Relaxed surfaces of MoF6 (Pnma)

Miller indices refer to the conventional cell with roughly a = 9.4 Å, b = 8.5 Å, c = 5.0 Å. A slab's termination, or an adsorbate's site, needn't be the most stable one. Unless it was free, the lattice is the bulk crystal's, which may come from another functional.

A (010) slab (48 F and 8 Mo atoms), relaxed in r2SCAN+rVV10:
56
Lattice="4.8654 0 0 0 9.1728 0 0 0 29.7598" pbc="T T F"
F 3.712 0.134 7.269
F 0.371 2.213 7.284
F 3.586 4.72 7.269
F 2.062 6.8 7.284
F 1.083 0.087 8.573
Mo 4.473 1.168 8.572
F 2.987 2.242 8.565
F 1.349 4.674 8.573
Mo 2.825 5.754 8.572
F 4.311 6.829 8.565
F 3.701 0.117 9.857
F 0.355 2.214 9.872
F 3.597 4.703 9.857
F 2.077 6.8 9.872
F 2.778 2.376 11.486
F 1.255 4.471 11.49
F 4.521 6.963 11.486
F 1.178 9.057 11.49
F 0.536 2.35 12.78
Mo 2.022 3.423 12.78
F 3.499 4.501 12.779
F 1.897 6.936 12.78
Mo 0.411 8.009 12.78
F 3.8 9.088 12.779
F 2.778 2.376 14.073
F 1.257 4.47 14.072
F 4.521 6.962 14.073
F 1.176 9.057 14.072
F 3.69 0.116 15.688
F 0.345 2.211 15.687
F 3.608 4.702 15.688
F 2.088 6.797 15.687
F 1.066 0.085 16.981
Mo 4.454 1.164 16.98
F 2.968 2.237 16.98
F 1.367 4.671 16.981
Mo 2.844 5.75 16.98
F 4.33 6.823 16.98
F 3.688 0.116 18.27
F 0.345 2.21 18.274
F 3.61 4.702 18.27
F 2.088 6.796 18.274
F 2.788 2.373 19.888
F 1.269 4.47 19.903
F 4.51 6.959 19.888
F 1.164 9.056 19.903
F 0.554 2.344 21.195
Mo 2.04 3.418 21.188
F 3.516 4.499 21.187
F 1.879 6.93 21.195
Mo 0.393 8.005 21.188
F 3.782 9.086 21.187
F 2.804 2.373 22.476
F 1.28 4.453 22.491
F 4.494 6.96 22.476
F 1.153 9.039 22.491

A (210) slab (72 F and 12 Mo atoms), relaxed in r2SCAN+rVV10:
84
Lattice="4.8654 0 0 0 19.1323 0 0 0 25.7397" pbc="T T F"
F 1.266 2.83 7.314
F 2.11 7.637 7.289
F 1.166 12.397 7.314
F 0.323 17.203 7.289
F 3.497 3.988 7.89
F 4.337 8.806 7.863
F 3.802 13.554 7.89
F 2.961 18.372 7.863
F 0.331 0.35 8.524
F 1.264 5.116 8.528
F 2.101 9.916 8.524
F 1.169 14.682 8.528
Mo 2.02 3.481 8.846
Mo 2.868 8.282 8.821
Mo 0.413 13.047 8.846
Mo 4.431 17.848 8.821
F 3.644 6.65 9.115
F 3.654 16.216 9.115
F 2.784 1.849 9.162
F 4.514 11.415 9.162
F 0.535 2.975 9.792
F 1.395 7.762 9.773
F 1.898 12.541 9.792
F 1.038 17.328 9.773
F 2.779 4.126 10.379
F 3.639 8.913 10.357
F 4.519 13.693 10.379
F 3.659 18.479 10.357
F 1.164 0.652 11.345
F 0.353 5.45 11.316
F 1.268 10.218 11.345
F 2.08 15.016 11.316
F 3.792 1.806 11.939
F 2.979 6.602 11.913
F 3.506 11.372 11.939
F 4.319 16.168 11.913
F 1.173 2.917 12.584
F 0.357 7.719 12.558
F 1.259 12.483 12.584
F 2.076 17.285 12.558
Mo 0.403 1.284 12.884
Mo 4.463 6.083 12.855
Mo 2.03 10.85 12.884
Mo 2.835 15.649 12.855
F 3.692 4.45 13.155
F 2.79 9.214 13.181
F 3.606 14.016 13.155
F 4.508 18.781 13.181
F 1.886 0.765 13.827
F 1.073 5.562 13.801
F 0.546 10.331 13.827
F 1.359 15.128 13.801
F 4.513 1.918 14.424
F 3.701 6.715 14.395
F 2.785 11.484 14.424
F 3.597 16.281 14.395
F 2.086 3.241 15.361
F 1.206 8.02 15.383
F 0.347 12.807 15.361
F 1.227 17.587 15.383
F 4.331 4.392 15.948
F 2.967 13.959 15.948
F 3.828 9.172 15.966
F 3.47 18.738 15.966
F 1.221 0.717 16.625
F 2.081 5.518 16.578
F 1.212 10.283 16.625
F 0.352 15.084 16.578
Mo 2.845 3.887 16.894
Mo 0.435 8.651 16.919
Mo 4.453 13.453 16.894
Mo 1.998 18.217 16.919
F 3.602 2.252 17.212
F 4.534 7.017 17.216
F 3.696 11.818 17.212
F 2.764 16.583 17.216
F 1.369 3.38 17.85
F 1.064 12.946 17.85
F 1.904 8.128 17.877
F 0.528 17.694 17.877
F 3.599 4.537 18.425
F 3.699 14.103 18.425
F 4.543 9.297 18.451
F 2.755 18.863 18.451

A (101) slab (72 F and 12 Mo atoms), relaxed in r2SCAN+rVV10:
84
Lattice="8.395 0 0 0 10.3833 0 0 0 28.6298" pbc="T T F"
F 6.296 9.234 7.288
F 5.006 3.386 8.666
F 7.587 3.386 8.666
F 5.008 0.421 8.883
F 7.584 0.421 8.883
F 6.296 5.602 9.012
F 0.812 5.829 9.017
F 3.386 5.829 9.017
F 2.099 0.598 9.109
Mo 6.296 9.519 9.093
F 4.996 8.248 9.287
F 7.596 8.248 9.287
F 2.099 8.041 9.366
Mo 6.296 3.965 9.822
Mo 2.099 6.404 10.185
F 6.296 2.321 10.639
F 0.806 2.127 10.747
F 3.391 2.127 10.747
Mo 2.099 0.844 10.917
F 6.296 9.805 10.9
F 5.005 4.535 10.989
F 7.588 4.535 10.989
F 2.099 4.756 10.982
F 0.807 9.943 11.099
F 3.391 9.943 11.099
F 0.805 6.974 11.344
F 3.392 6.974 11.344
F 6.296 7.012 11.588
F 2.099 1.088 12.735
F 5.003 1.116 12.974
F 7.589 1.116 12.974
F 5.005 8.549 13.217
F 7.588 8.549 13.217
F 6.296 3.334 13.331
F 0.807 3.566 13.332
F 3.391 3.566 13.332
Mo 6.296 7.265 13.404
F 2.099 8.679 13.416
F 5.002 5.986 13.582
F 7.59 5.986 13.582
F 2.099 5.777 13.684
Mo 6.296 1.69 14.132
Mo 2.099 4.134 14.498
F 6.296 0.047 14.946
F 0.805 10.221 15.048
F 3.393 10.221 15.048
F 6.296 7.527 15.214
Mo 2.099 8.942 15.226
F 5.004 2.257 15.298
F 7.588 2.257 15.298
F 2.099 2.49 15.299
F 0.807 7.658 15.413
F 3.39 7.658 15.413
F 0.806 4.708 15.656
F 3.392 4.708 15.656
F 6.296 4.735 15.895
F 2.099 9.195 17.041
F 5.003 9.233 17.286
F 7.59 9.233 17.286
F 5.004 6.264 17.531
F 7.588 6.264 17.531
F 6.296 1.068 17.648
F 0.807 1.289 17.641
F 3.39 1.289 17.641
Mo 6.296 4.98 17.713
F 2.099 6.402 17.73
F 5.004 3.697 17.883
F 7.589 3.697 17.883
F 2.099 3.502 17.991
Mo 6.296 9.802 18.445
Mo 2.099 1.859 18.807
F 0.799 7.959 19.343
F 3.399 7.959 19.343
F 6.296 8.166 19.264
F 6.296 5.225 19.521
Mo 2.099 6.688 19.536
F 2.099 0.221 19.618
F 5.009 10.378 19.613
F 7.583 10.378 19.613
F 0.811 5.403 19.747
F 3.387 5.403 19.747
F 0.808 2.438 19.964
F 3.389 2.438 19.964
F 2.099 6.972 21.341

A (110) slab (48 F and 8 Mo atoms), relaxed in r2SCAN+rVV10:
56
Lattice="4.8654 0 0 0 12.4345 0 0 0 28.7644" pbc="T T F"
F 0.361 11.756 7.294
F 2.991 0.241 8.203
F 3.685 10.231 8.688
F 1.27 3.828 8.849
Mo 4.457 11.869 8.947
F 0.356 1.078 9.195
F 1.065 11.068 9.68
F 3.498 4.738 9.772
F 2.79 2.299 10.274
F 2.087 8.38 10.387
Mo 2.023 3.943 10.509
F 3.683 11.969 10.603
F 1.26 5.59 10.741
F 0.539 3.152 11.238
F 4.326 9.278 11.317
F 3.615 6.847 11.797
F 1.174 0.459 11.961
Mo 2.841 8.489 12.047
F 2.781 4.056 12.169
F 2.086 10.134 12.293
F 1.369 7.688 12.78
F 3.799 1.357 12.892
F 4.518 11.35 13.373
F 0.346 5.005 13.483
Mo 0.41 0.561 13.621
F 3.612 8.589 13.704
F 1.177 2.204 13.864
F 1.895 12.202 14.345
F 2.97 5.9 14.419
F 3.688 3.463 14.901
Mo 4.456 5.107 15.144
F 1.254 9.514 15.06
F 4.52 0.663 15.282
F 0.348 6.753 15.391
F 1.067 4.311 15.872
F 3.496 10.414 15.984
F 2.78 7.968 16.471
F 2.085 1.612 16.595
Mo 2.025 9.614 16.718
F 3.691 5.209 16.804
F 1.251 11.255 16.968
F 0.539 8.825 17.448
F 4.326 2.516 17.527
F 3.606 0.078 18.023
F 1.182 6.133 18.162
Mo 2.843 1.725 18.256
F 2.778 9.723 18.377
F 2.075 3.368 18.49
F 1.367 0.93 18.992
F 3.8 7.034 19.085
F 4.509 4.59 19.57
Mo 0.409 6.233 19.817
F 3.596 1.84 19.916
F 1.181 7.871 20.076
F 1.875 5.427 20.561
F 4.504 6.346 21.471

A (011) slab (72 F and 12 Mo atoms), relaxed in r2SCAN+rVV10:
84
Lattice="9.1728 0 0 0 9.703 0 0 0 26.9913" pbc="T T F"
F 4.477 0.067 7.282
F 2.367 1.561 7.274
F 0.109 4.918 7.282
F 2.22 6.413 7.274
Mo 3.425 0.824 8.569
F 4.482 2.316 8.56
F 2.229 4.189 8.573
Mo 1.161 5.676 8.569
F 0.105 7.167 8.56
F 2.357 9.04 8.573
F 6.956 0.845 8.675
F 9.052 2.336 8.656
F 6.803 5.697 8.675
F 4.707 7.187 8.656
F 4.473 0.079 9.873
F 2.369 1.578 9.865
F 0.113 4.931 9.873
F 2.218 6.43 9.865
F 9.073 0.106 9.959
Mo 8.01 1.596 9.969
F 6.955 3.09 9.965
F 4.686 4.958 9.959
Mo 5.749 6.448 9.969
F 6.804 7.941 9.965
F 9.082 2.349 11.245
F 4.677 7.201 11.245
F 6.962 0.852 11.267
F 6.798 5.703 11.267
F 4.498 2.506 11.522
F 2.374 3.994 11.503
F 0.088 7.358 11.522
F 2.212 8.846 11.503
F 2.371 1.753 12.797
Mo 3.422 3.249 12.802
F 4.476 4.746 12.816
F 2.215 6.605 12.797
Mo 1.164 8.1 12.802
F 0.111 9.597 12.816
F 6.942 3.295 12.9
F 9.056 4.781 12.882
F 6.818 8.146 12.9
F 4.703 9.632 12.882
F 4.469 2.511 14.109
F 2.355 3.996 14.091
F 0.117 7.362 14.109
F 2.231 8.848 14.091
F 6.802 0.686 14.194
F 9.062 2.545 14.176
Mo 8.008 4.043 14.19
F 6.957 5.538 14.194
F 4.697 7.397 14.176
Mo 5.751 8.894 14.19
F 6.961 3.297 15.488
F 9.084 4.785 15.469
F 6.798 8.149 15.488
F 4.675 9.636 15.469
F 0.09 0.09 15.746
F 2.211 1.588 15.724
F 4.496 4.942 15.746
F 2.375 6.439 15.724
Mo 1.163 0.843 17.022
F 0.1 2.333 17.033
F 2.368 4.202 17.027
Mo 3.423 5.695 17.022
F 4.487 7.185 17.033
F 2.218 9.053 17.027
F 6.804 0.862 17.127
F 4.7 2.36 17.119
F 6.955 5.713 17.127
F 9.06 7.212 17.119
F 0.12 0.104 18.335
F 2.216 1.594 18.317
F 4.466 4.956 18.335
F 2.37 6.446 18.317
F 4.691 0.124 18.432
Mo 5.748 1.616 18.423
F 6.815 3.103 18.419
F 9.068 4.976 18.432
Mo 8.012 6.467 18.423
F 6.944 7.954 18.419
F 6.806 0.878 19.717
F 4.696 2.373 19.709
F 6.953 5.73 19.717
F 9.063 7.224 19.709

A (100) slab (48 F and 8 Mo atoms), relaxed in r2SCAN+rVV10:
56
Lattice="4.8654 0 0 0 8.395 0 0 0 32.7523" pbc="T T F"
F 1.139 0.804 7.314
F 3.773 2.099 7.288
F 1.139 3.393 7.314
Mo 0.391 2.099 8.363
F 4.494 0.807 9.412
F 1.876 2.099 9.436
F 4.494 3.39 9.412
F 4.317 6.296 9.52
F 2.083 5.003 9.576
F 2.083 7.59 9.576
Mo 2.851 6.296 10.616
F 3.623 5.006 11.659
F 1.377 6.296 11.7
F 3.623 7.587 11.659
F 1.254 0.807 11.909
F 3.495 2.099 11.877
F 1.254 3.39 11.909
Mo 2.018 2.099 12.956
F 2.775 0.805 14.002
F 0.533 2.099 14.029
F 2.775 3.392 14.002
F 2.968 6.296 14.135
F 0.344 5.003 14.164
F 0.344 7.59 14.164
Mo 4.452 6.296 15.21
F 3.686 5.005 16.257
F 1.063 6.296 16.29
F 3.686 7.587 16.257
F 1.18 0.808 16.495
F 3.802 2.099 16.463
F 1.18 3.39 16.495
Mo 0.413 2.099 17.542
F 4.522 0.805 18.588
F 1.897 2.099 18.618
F 4.522 3.392 18.588
F 2.09 5.003 18.75
F 4.332 6.296 18.723
F 2.09 7.59 18.75
Mo 2.847 6.296 19.796
F 3.612 5.005 20.843
F 3.612 7.588 20.843
F 1.371 6.296 20.876
F 1.243 0.808 21.093
F 3.488 2.099 21.052
F 1.243 3.389 21.093
Mo 2.014 2.099 22.136
F 2.782 0.805 23.176
F 0.549 2.099 23.232
F 2.782 3.392 23.176
F 0.371 5.005 23.341
F 2.989 6.296 23.316
F 0.371 7.588 23.341
Mo 4.475 6.296 24.39
F 3.726 5.002 25.438
F 3.726 7.591 25.438
F 1.092 6.296 25.464

A (111) slab (72 F and 12 Mo atoms), relaxed in r2SCAN+rVV10:
84
Lattice="9.703 0 0 2.4397 10.0926 0 0 0 27.0777" pbc="T T F"
F 7.316 8.905 7.302
F 7.224 3.579 7.922
F 6.395 0.719 8.151
F 1.578 0.791 8.235
F 9.575 8.35 8.425
F 5.739 5.502 8.799
F 10.593 5.625 8.871
Mo 8.097 9.315 8.904
F 9.816 2.754 9.056
F 4.98 3.045 9.092
F 4.173 0.185 9.371
F 9.031 0.316 9.404
Mo 6.475 3.999 9.534
F 7.355 7.809 9.633
Mo 0.834 1.261 9.837
F 2.382 7.54 9.767
F 7.973 4.952 9.979
F 3.123 5.076 10.04
F 2.328 2.233 10.255
F 7.212 2.494 10.274
Mo 1.633 6.038 10.488
F 8.867 9.725 10.509
F 4.009 9.869 10.61
F 9.84 6.991 10.941
F 4.946 7.172 11.131
F 5.73 4.423 11.155
F 10.587 4.529 11.213
F 9.783 1.725 11.438
F 4.791 1.783 11.78
F 6.432 9.08 12.038
F 2.375 6.439 12.113
F 11.283 9.18 12.073
F 7.18 6.62 12.302
F 3.305 3.723 12.642
F 8.153 3.873 12.7
Mo 5.684 7.57 12.759
F 7.361 1.022 12.93
F 2.548 1.268 12.964
F 4.189 8.523 13.205
F 9.039 8.663 13.254
Mo 4.047 2.229 13.39
F 4.94 6.057 13.467
F 9.643 5.792 13.611
Mo 10.535 9.619 13.687
F 5.543 3.186 13.824
F 10.393 3.326 13.872
F 9.594 0.487 14.113
F 4.781 0.734 14.148
Mo 8.899 4.279 14.318
F 6.43 7.975 14.377
F 11.277 8.126 14.436
F 7.403 5.228 14.776
F 3.299 2.669 15.005
F 8.15 2.769 15.04
F 2.505 5.409 14.965
F 9.792 10.065 15.297
F 2.359 0.03 15.64
F 9.636 4.676 15.946
F 3.995 7.319 15.865
F 8.853 7.426 15.923
F 4.742 4.857 16.137
F 0.87 1.979 16.468
F 5.715 2.123 16.568
Mo 3.247 5.81 16.59
F 7.371 9.354 16.804
F 2.552 9.615 16.822
F 1.757 6.773 17.038
F 6.609 6.896 17.099
Mo 1.605 0.495 17.241
F 2.497 4.309 17.311
F 7.227 4.04 17.444
Mo 8.107 7.849 17.544
F 3.112 1.439 17.674
F 7.97 1.571 17.707
F 9.602 8.804 17.985
F 4.766 9.094 18.022
Mo 6.486 2.533 18.174
F 3.989 6.224 18.207
F 8.843 6.346 18.279
F 5.007 3.499 18.653
F 0.862 0.965 18.843
F 5.748 1.037 18.926
F 7.359 8.27 19.156
F 7.267 2.943 19.776

A (201) slab (96 F and 16 Mo atoms), relaxed in r2SCAN+rVV10:
112
Lattice="8.395 0 0 0 13.3727 0 0 0 29.2634" pbc="T T F"
F 2.099 7.967 7.266
F 5.003 10.722 7.763
F 7.59 10.722 7.763
F 6.296 3.382 8.33
F 0.803 6.329 8.787
F 3.395 6.329 8.787
F 6.296 12.702 8.807
F 0.811 12.925 8.871
F 3.386 12.925 8.871
Mo 6.296 10.889 9.044
Mo 2.099 7.588 9.054
F 0.81 8.861 9.316
F 3.388 8.861 9.316
F 6.296 9.071 9.27
F 2.099 1.538 9.905
F 4.996 1.788 9.89
F 7.597 1.788 9.89
Mo 6.296 3.051 10.127
Mo 2.099 13.099 10.161
F 5.007 11.052 10.334
F 7.586 11.052 10.334
F 5.008 4.333 10.359
F 7.584 4.333 10.359
F 2.099 11.283 10.393
F 2.099 4.374 10.622
F 2.099 7.22 10.851
F 5.005 7.189 11.121
F 7.587 7.189 11.121
F 0.805 13.271 11.44
F 3.393 13.271 11.44
F 6.296 13.229 11.696
F 6.296 2.719 11.926
F 0.807 2.763 12.177
F 3.39 2.763 12.177
F 6.296 9.173 12.174
F 0.807 9.392 12.235
F 3.39 9.392 12.235
Mo 2.099 4.037 12.419
Mo 6.296 7.359 12.404
F 6.296 5.541 12.64
F 0.805 5.305 12.666
F 3.392 5.305 12.666
F 2.099 11.373 13.276
F 5.003 11.614 13.251
F 7.59 11.614 13.251
Mo 2.099 9.557 13.52
Mo 6.296 12.881 13.495
F 5.005 0.784 13.735
F 7.587 0.784 13.735
F 5.004 7.52 13.689
F 7.589 7.52 13.689
F 2.099 7.742 13.75
F 2.099 0.827 13.97
F 2.099 3.686 14.218
F 5.004 3.645 14.462
F 7.589 3.645 14.462
F 0.806 9.727 14.802
F 3.391 9.727 14.802
F 6.296 9.686 15.046
F 6.296 12.545 15.293
F 6.296 5.63 15.513
F 0.808 12.589 15.529
F 3.39 12.589 15.529
F 0.806 5.853 15.574
F 3.391 5.853 15.574
Mo 6.296 3.816 15.743
Mo 2.099 0.491 15.768
F 0.805 1.759 16.012
F 3.392 1.759 16.012
F 6.296 1.999 15.987
F 2.099 7.831 16.623
F 5.003 8.068 16.598
F 7.59 8.068 16.598
Mo 6.296 9.335 16.844
Mo 2.099 6.013 16.86
F 5.005 3.981 17.029
F 7.588 3.981 17.029
F 2.099 4.2 17.089
F 5.005 10.61 17.086
F 7.588 10.61 17.086
F 2.099 10.653 17.337
F 2.099 0.144 17.567
F 5.002 0.102 17.823
F 7.59 0.102 17.823
F 0.808 6.184 18.143
F 3.39 6.184 18.143
F 6.296 6.152 18.413
F 6.296 8.998 18.641
F 6.296 2.09 18.87
F 0.809 2.321 18.929
F 3.388 2.321 18.929
F 0.811 9.04 18.904
F 3.387 9.04 18.904
Mo 6.296 0.274 19.102
Mo 2.099 10.322 19.136
F 0.799 11.585 19.373
F 3.399 11.585 19.373
F 6.296 11.835 19.358
F 5.007 4.511 19.947
F 7.585 4.511 19.947
F 2.099 4.302 19.994
Mo 2.099 2.484 20.22
Mo 6.296 5.784 20.209
F 5.009 0.448 20.392
F 7.584 0.448 20.392
F 2.099 0.671 20.456
F 5.001 7.044 20.476
F 7.592 7.044 20.476
F 2.099 9.991 20.933
F 0.805 2.651 21.5
F 3.392 2.651 21.5
F 6.296 5.406 21.998

A (120) slab (72 F and 12 Mo atoms), relaxed in r2SCAN+rVV10:
84
Lattice="4.8654 0 0 0 20.1751 0 0 0 30.2239" pbc="T T F"
F 0.346 0.618 7.273
F 3.664 18.913 8.123
F 2.977 1.213 8.426
Mo 4.441 0.211 8.879
F 2.043 16.599 9.173
F 1.047 19.393 9.325
F 0.342 1.692 9.63
F 3.574 14.709 10.029
F 1.26 4.41 10.155
F 4.29 17.17 10.323
F 3.669 19.964 10.484
Mo 2.808 16.191 10.78
F 2.782 2.517 11.038
F 0.374 12.416 11.094
F 1.335 15.205 11.234
F 3.489 4.992 11.313
F 2.057 17.681 11.526
Mo 2.014 4.008 11.769
F 3.718 10.522 11.958
F 1.165 0.241 12.067
F 0.531 3.031 12.22
F 2.991 12.982 12.242
F 3.583 15.773 12.386
F 1.253 5.502 12.5
Mo 4.476 12.01 12.702
F 4.508 18.511 12.93
F 2.094 8.256 13.027
F 3.792 0.806 13.235
F 1.088 11.032 13.16
F 2.774 3.6 13.382
F 0.357 13.506 13.442
Mo 0.403 19.996 13.677
F 3.617 6.361 13.898
F 1.245 16.234 13.977
F 1.887 19.015 14.117
F 4.333 8.823 14.186
F 3.703 11.598 14.31
F 1.173 1.306 14.42
Mo 2.847 7.849 14.64
F 2.773 14.329 14.844
F 0.351 4.093 14.935
F 1.375 6.864 15.094
F 3.491 16.805 15.13
F 4.515 19.575 15.289
F 2.092 9.339 15.38
Mo 2.019 15.82 15.584
F 3.693 2.188 15.804
F 1.163 12.071 15.914
F 0.532 14.846 16.037
F 2.978 4.653 16.107
F 3.62 7.434 16.247
F 1.249 17.307 16.326
Mo 4.463 3.673 16.547
F 4.508 10.162 16.781
F 2.092 20.068 16.842
F 1.073 2.687 16.988
F 3.778 12.636 17.063
F 2.771 15.413 17.197
F 0.358 5.158 17.294
Mo 0.389 11.658 17.522
F 3.613 18.166 17.723
F 1.283 7.895 17.838
F 4.334 0.462 18.004
F 1.874 10.686 17.982
F 3.7 3.252 18.157
F 1.148 13.146 18.266
Mo 2.851 19.661 18.455
F 2.808 5.987 18.698
F 1.377 18.676 18.911
F 3.53 8.463 18.99
F 4.491 11.252 19.13
F 2.084 0.976 19.186
Mo 2.057 7.478 19.444
F 1.196 3.704 19.739
F 0.575 6.499 19.901
F 3.606 19.258 20.069
F 1.292 8.96 20.195
F 4.523 1.801 20.594
F 3.818 4.275 20.899
F 2.823 7.069 21.051
Mo 0.425 3.282 21.345
F 1.888 2.28 21.798
F 1.201 4.755 22.101
F 4.519 2.875 22.951

A (001) slab (72 F and 12 Mo atoms), relaxed in r2SCAN+rVV10:
84
Lattice="8.395 0 0 0 9.1728 0 0 0 30.5453" pbc="T T F"
F 6.296 6.892 7.306
F 5.009 9.032 7.979
F 7.583 9.032 7.979
F 2.099 0.1 8.118
F 0.808 2.221 8.848
F 3.39 2.221 8.848
Mo 6.296 7.993 8.764
F 4.997 6.964 9.536
F 7.596 6.964 9.536
Mo 2.099 1.168 9.598
F 2.099 6.818 9.71
F 6.296 9.099 10.223
F 0.806 0.117 10.36
F 3.391 0.117 10.36
F 0.81 4.705 10.435
F 3.387 4.705 10.435
F 6.296 4.48 10.531
F 2.099 2.231 11.093
Mo 2.099 5.757 11.202
F 5.005 2.366 11.275
F 7.588 2.366 11.275
Mo 6.296 3.423 12.021
F 0.804 6.803 11.956
F 3.393 6.803 11.956
F 6.296 6.946 12.153
F 2.099 4.678 12.679
F 5.005 4.476 12.779
F 7.588 4.476 12.779
F 5.005 9.063 12.88
F 7.587 9.063 12.88
F 2.099 0.088 12.996
F 6.296 2.36 13.515
Mo 6.296 8.014 13.643
F 0.805 2.214 13.718
F 3.392 2.214 13.718
F 5.003 6.964 14.395
F 7.59 6.964 14.395
Mo 2.099 1.167 14.473
F 2.099 6.824 14.585
F 6.296 9.088 15.123
F 0.808 0.118 15.237
F 3.39 0.118 15.237
F 0.808 4.705 15.308
F 3.39 4.705 15.308
F 6.296 4.502 15.422
F 2.099 2.238 15.96
F 5.003 2.377 16.15
F 7.59 2.377 16.15
Mo 2.099 5.753 16.073
F 0.805 6.801 16.827
F 3.392 6.801 16.827
Mo 6.296 3.427 16.902
F 6.296 6.947 17.03
F 2.099 4.675 17.55
F 5.005 4.476 17.665
F 7.587 4.476 17.665
F 5.005 9.062 17.766
F 7.588 9.062 17.766
F 2.099 0.091 17.867
F 6.296 2.359 18.392
Mo 6.296 8.01 18.524
F 0.804 2.217 18.589
F 3.393 2.217 18.589
Mo 2.099 1.171 19.343
F 5.005 6.953 19.271
F 7.588 6.953 19.271
F 2.099 6.818 19.452
F 6.296 9.066 20.014
F 0.81 0.118 20.11
F 3.387 0.118 20.11
F 0.806 4.704 20.185
F 3.391 4.704 20.185
F 6.296 4.513 20.322
F 2.099 2.231 20.835
Mo 2.099 5.755 20.947
F 4.997 2.378 21.009
F 7.596 2.378 21.009
F 0.808 6.808 21.697
F 3.39 6.808 21.697
Mo 6.296 3.406 21.781
F 2.099 4.686 22.427
F 5.009 4.445 22.566
F 7.583 4.445 22.566
F 6.296 2.306 23.239

A (230) slab (120 F and 20 Mo atoms), relaxed in r2SCAN+rVV10:
140
Lattice="4.8654 0 0 0 32.2361 0 0 0 27.4534" pbc="T T F"
F 0.399 0.119 7.275
F 1.209 8.138 7.29
F 2.034 16.237 7.275
F 1.223 24.256 7.29
F 3.03 0.85 8.346
F 3.583 14.474 8.344
F 4.268 16.968 8.346
F 3.716 30.592 8.344
F 4.547 6.374 8.387
F 3.842 8.866 8.365
F 2.751 22.492 8.387
F 3.456 24.984 8.365
Mo 0.446 7.939 8.939
Mo 2.806 16.027 8.918
Mo 1.987 24.057 8.939
Mo 4.492 32.145 8.918
F 0.395 1.469 9.486
F 1.931 7.022 9.501
F 1.209 9.51 9.484
F 1.336 15.093 9.481
F 2.037 17.587 9.486
F 0.502 23.14 9.501
F 1.223 25.628 9.484
F 1.097 31.211 9.481
F 1.327 4.225 9.686
F 0.348 12.314 9.669
F 1.105 20.343 9.686
F 2.085 28.432 9.669
F 4.555 7.727 10.59
F 3.58 15.801 10.561
F 2.743 23.845 10.59
F 3.718 31.919 10.561
F 2.842 2.446 10.788
F 3.561 4.931 10.777
F 3.696 10.535 10.764
F 2.972 13.012 10.751
F 4.456 18.564 10.788
F 3.738 21.049 10.777
F 3.603 26.653 10.764
F 4.326 29.13 10.751
Mo 2.079 4.014 11.338
Mo 4.461 12.104 11.319
Mo 0.353 20.132 11.338
Mo 2.837 28.222 11.319
F 0.595 3.097 11.898
F 1.312 5.582 11.887
F 1.071 11.186 11.889
F 0.343 13.676 11.874
F 1.838 19.215 11.898
F 1.121 21.7 11.887
F 1.362 27.304 11.889
F 2.09 29.794 11.874
F 1.205 0.319 12.085
F 2.116 8.411 12.071
F 1.228 16.437 12.085
F 0.317 24.529 12.071
F 2.832 3.8 12.991
F 3.69 11.885 12.966
F 4.466 19.918 12.991
F 3.608 28.003 12.966
F 3.831 1.025 13.174
F 3.645 6.628 13.161
F 4.354 9.114 13.164
F 2.756 14.653 13.17
F 3.467 17.143 13.174
F 3.653 22.746 13.161
F 2.944 25.232 13.164
F 4.542 30.771 13.17
Mo 0.44 0.098 13.733
Mo 2.872 8.19 13.72
Mo 1.993 16.216 13.733
Mo 4.426 24.308 13.72
F 1.213 1.66 14.292
F 1.399 7.262 14.279
F 2.109 9.753 14.284
F 0.511 15.292 14.29
F 1.22 17.778 14.292
F 1.034 23.38 14.279
F 0.324 25.871 14.284
F 1.922 31.41 14.29
F 0.399 4.487 14.462
F 1.176 12.521 14.488
F 2.033 20.605 14.462
F 1.257 28.639 14.488
F 3.638 7.968 15.368
F 2.75 15.994 15.382
F 3.66 24.086 15.368
F 4.549 32.112 15.382
F 3.745 2.705 15.566
F 3.028 5.191 15.556
F 4.523 10.73 15.579
F 3.795 13.22 15.564
F 3.554 18.823 15.566
F 4.271 21.309 15.556
F 2.776 26.848 15.579
F 3.504 29.338 15.564
Mo 4.512 4.274 16.115
Mo 0.405 12.302 16.134
Mo 2.786 20.392 16.115
Mo 2.028 28.42 16.134
F 1.128 3.357 16.676
F 0.41 5.842 16.665
F 1.893 11.394 16.703
F 1.17 13.871 16.689
F 1.305 19.475 16.676
F 2.023 21.96 16.665
F 0.54 27.512 16.703
F 1.263 29.989 16.689
F 2.122 0.561 16.863
F 1.285 8.605 16.892
F 0.311 16.679 16.863
F 1.148 24.723 16.892
F 3.76 4.063 17.768
F 4.518 12.092 17.784
F 3.538 20.181 17.768
F 2.78 28.21 17.784
F 4.364 1.266 17.953
F 2.828 6.819 17.967
F 3.53 9.312 17.972
F 3.656 14.896 17.969
F 2.934 17.384 17.953
F 4.47 22.937 17.967
F 3.768 25.43 17.972
F 3.642 31.014 17.969
Mo 2.879 0.349 18.514
Mo 2.059 8.379 18.535
Mo 4.419 16.467 18.514
Mo 0.373 24.497 18.535
F 2.114 1.913 19.066
F 0.597 7.438 19.107
F 1.283 9.932 19.11
F 1.023 15.54 19.089
F 0.319 18.031 19.066
F 1.836 23.556 19.107
F 1.15 26.05 19.11
F 1.409 31.658 19.089
F 3.642 0.15 20.163
F 2.832 8.169 20.178
F 3.656 16.268 20.163
F 4.466 24.287 20.178
